Relaxed structures: Y2CI2

One point defect at a time was put into Y2CI2: C vacancy; Y vacancy; C-on-I antisite. The perfect cell has 35 atoms. Its lattice was held, and the atoms relaxed.

A neutral C vacancy in Y2CI2 (R-3m), 35-atom cell, spin-polarized, relaxed in r2SCAN+D3(BJ):
{"group": "R-3", "cell": {"a": 10.207, "c": 31.396}, "sites": [["C", "18f", 0.0508, 0.8105, 0.6668], ["I", "6c", 0, 0, 0.2226], ["I", "18f", 0.0468, 0.8119, 0.891], ["I", "18f", 0.0503, 0.8128, 0.4447], ["Y", "6c", 0, 0, 0.3747], ["Y", "18f", 0.0449, 0.8087, 0.2912], ["Y", "18f", 0.051, 0.7946, 0.0427]]}

A neutral C vacancy in Y2CI2 (R-3m), 35-atom cell, spin-polarized, relaxed in rVV10:
{"group": "R-3", "cell": {"a": 10.28, "c": 31.358}, "sites": [["C", "18f", 0.051, 0.8107, 0.6668], ["I", "6c", 0, 0, 0.2212], ["I", "18f", 0.0468, 0.8117, 0.8897], ["I", "18f", 0.0499, 0.8124, 0.446], ["Y", "6c", 0, 0, 0.375], ["Y", "18f", 0.0449, 0.8088, 0.2909], ["Y", "18f", 0.0509, 0.795, 0.0428]]}

A neutral Y vacancy in Y2CI2 (R-3m), 35-atom cell, spin-polarized, relaxed in r2SCAN+D3(BJ):
{"group": "R3", "cell": {"a": 10.207, "c": 31.396}, "sites": [["C", "3a", 0, 0, 0.715], ["C", "9b", 0.0407, 0.8054, 0.3814], ["C", "9b", 0.1222, 0.4024, 0.7105], ["I", "3a", 0, 0, 0.4925], ["I", "3a", 0, 0, 0.9406], ["I", "9b", 0.0469, 0.8174, 0.1519], ["I", "9b", 0.0495, 0.8083, 0.6046], ["I", "9b", 0.1423, 0.4289, 0.4922], ["I", "9b", 0.1439, 0.4277, 0.9382], ["Y", "3a", 0, 0, 0.3396], ["Y", "9b", 0.0461, 0.8114, 0.7572], ["Y", "9b", 0.0489, 0.809, 0.0084], ["Y", "9b", 0.1446, 0.4326, 0.0904], ["Y", "9b", 0.1471, 0.4293, 0.3394]]}

A neutral Y vacancy in Y2CI2 (R-3m), 35-atom cell, spin-polarized, relaxed in rVV10 (doubtful):
{"group": "R3", "cell": {"a": 10.28, "c": 31.358}, "sites": [["C", "3a", 0, 0, 0.4293], ["C", "9b", 0.0399, 0.8044, 0.096], ["C", "9b", 0.1237, 0.4044, 0.4243], ["I", "3a", 0, 0, 0.2075], ["I", "3a", 0, 0, 0.6521], ["I", "9b", 0.0467, 0.8161, 0.8703], ["I", "9b", 0.0494, 0.8081, 0.317], ["I", "9b", 0.1434, 0.4289, 0.2075], ["I", "9b", 0.1448, 0.4284, 0.6511], ["Y", "3a", 0, 0, 0.054], ["Y", "9b", 0.0478, 0.8132, 0.7224], ["Y", "9b", 0.0499, 0.8108, 0.4714], ["Y", "9b", 0.1427, 0.428, 0.8049], ["Y", "9b", 0.1464, 0.4291, 0.0528]]}

A neutral C-on-I antisite in Y2CI2 (R-3m), 35-atom cell, relaxed in r2SCAN+D3(BJ):
35
Lattice="-1.9289 -10.0229 0 7.7156 -6.6819 0 1.9289 -5.5683 10.4653" pbc="T T T"
C 1.462 -10.295 0.174
Y 3.97 -11.177 1.15
Y 1.955 -7.879 1.148
Y 5.831 -14.534 1.234
Y 5.826 -7.831 1.222
Y 0.054 -4.499 1.222
Y 3.874 -4.519 1.243
Y -0.199 -11.267 1.362
I 1.964 -12.288 3.337
I 5.8 -12.302 3.344
I 3.84 -8.973 3.308
I 1.967 -5.658 3.34
I 3.884 -15.648 3.385
I 0.001 -8.951 3.402
I 7.629 -9.025 3.503
I 7.911 -13.334 6.759
I 3.993 -13.432 6.885
I 0.028 -13.3 6.888
I 1.908 -10.047 6.886
I 5.851 -9.943 6.916
I 4.049 -6.681 6.927
Y 6.109 -14.274 8.957
Y 3.927 -11.174 9.048
Y 7.834 -17.872 9.109
Y 1.914 -14.5 9.065
Y 7.773 -11.109 9.072
Y 2.005 -7.816 9.065
Y 3.831 -17.906 9.187
C 4.437 -15.392 9.989
C 1.943 -12.319 10.331
C 5.87 -12.217 10.308
C 5.848 -18.934 10.359
C 7.879 -15.607 10.351
C 3.893 -9.03 10.394
C 1.897 -5.604 10.369

A neutral C-on-I antisite in Y2CI2 (R-3m), 35-atom cell, relaxed in rVV10:
35
Lattice="-1.9427 -10.0946 0 7.7708 -6.7297 0 1.9427 -5.6081 10.4527" pbc="T T T"
C 1.483 -10.372 0.178
Y 5.875 -14.637 1.242
Y 4.004 -11.264 1.162
Y 1.972 -7.901 1.168
Y 5.871 -7.886 1.23
Y 0.052 -4.528 1.228
Y 3.905 -4.547 1.25
Y -0.206 -11.359 1.369
I 3.868 -9.034 3.342
I 3.916 -15.758 3.421
I 1.98 -12.375 3.375
I 5.846 -12.389 3.384
I 0.004 -9.018 3.431
I 1.983 -5.686 3.38
I 7.687 -9.083 3.542
I 7.964 -13.436 6.71
I 4.022 -13.531 6.835
I 0.024 -13.399 6.836
I 1.92 -10.124 6.834
I 5.889 -10.025 6.861
I 4.078 -6.73 6.878
Y 6.155 -14.374 8.931
Y 1.921 -14.599 9.042
Y 3.951 -11.257 9.025
Y 2.014 -7.873 9.042
Y 7.886 -17.998 9.083
Y 7.831 -11.19 9.05
Y 3.86 -18.06 9.152
C 4.459 -15.499 9.975
C 5.883 -19.073 10.342
C 7.929 -15.722 10.335
C 1.961 -12.404 10.319
C 5.906 -12.312 10.297
C 3.925 -9.087 10.378
C 1.917 -5.642 10.357
